Computed properties of Ba4CuAgSb2O8 (I4/mmm)

This crystal was modelled from Ba2CuAuO4 (P4/mmm; itself a constructed crystal) by replacing 50% of the Cu by Ag in an ordered pattern, then replacing Au by Sb.

We optimised the atoms and lattice with plane-wave r2SCAN in VASP, keeping the symmetry. For comparison we relaxed it with PBEsol (VASP) and the machine-learned potential MACE-MPA-0.

Computing times, on virtual CPUs of a shared Intel Xeon server
Method | k-points | One run
r2SCAN (VASP) | 6×6×6 | not given
r2SCAN (GPAW) | 6×6×6 | 35 min on 8 CPUs
PBEsol (VASP) | 6×6×6 | not given
MACE-MPA-0 | n/a | under 1 s on 1 CPU
PBEsol+DMFT (w2dynamics) | 6×6×6 | not given
One run is the wall time to compute the 16-atom cell from scratch, at fixed geometry with those k-points, plus any analysis of its bands, orbitals and charges, which differs between methods. DMFT's k-points and times are for primitive cells, which can have fewer atoms, and one run covers its bands and all the iterations of its loop.

A machine-learned potential finds that this structure, once disturbed, distorts and gains at least 146 meV per atom. The density of states is a broadened average over interpolated bands, and can be 20% or more from the value at the Fermi level itself.

The crystal is tetragonal (I4/mmm). Its primitive cell in POSCAR format:
Ba4CuAgSb2O8
1.0
-3.9358 3.9358 0
-3.9358 -3.9358 0
3.9358 0 9.622
O Ag Cu Ba Sb
8 1 1 4 2
Direct
0.263 0.763 0
0.737 0.237 0
0.737 0.763 0
0.263 0.237 0
0.1426 0.6426 0.2851
0.644 0.144 0.2879
0.356 0.856 0.7121
0.8574 0.3574 0.7149
0 0.5 0
0.5 0 0
0.1001 0.1001 0.2002
0.6001 0.6001 0.2002
0.3999 0.3999 0.7998
0.8999 0.8999 0.7998
0.2499 0.7499 0.4998
0.7501 0.2501 0.5002

Property | r2SCAN | PBEsol | MACE-MPA-0
Formation energy (eV/atom) | −1.772 | −1.660 | −1.630
Volume per atom (Å³) | 18.63 | 18.17 | 19.71
Density of states within 0.4 eV of E_F (states/eV per atom) | 0.29 | 0.32 | n/a

It has no band gap in r2SCAN. The hybrid HSE06 in the program VASP has no result, as it failed a test of convergence. Dynamical mean-field theory (PBEsol+DMFT in w2dynamics; U = 9.4 eV and J = 0.98 eV on Cu d; a static U of 8 eV on O p and 2 eV on Sb p) describes the paramagnet at 600 K. Such results depend on U and J, and some true Mott insulators stay metals. The paramagnet is a Fermi liquid. It has a mass enhancement of 1.0 and no large unscreened d moment.

At 0 K, MACE-MPA-0 finds it unstable, with imaginary vibration at the zone centre (down to 190i cm⁻¹).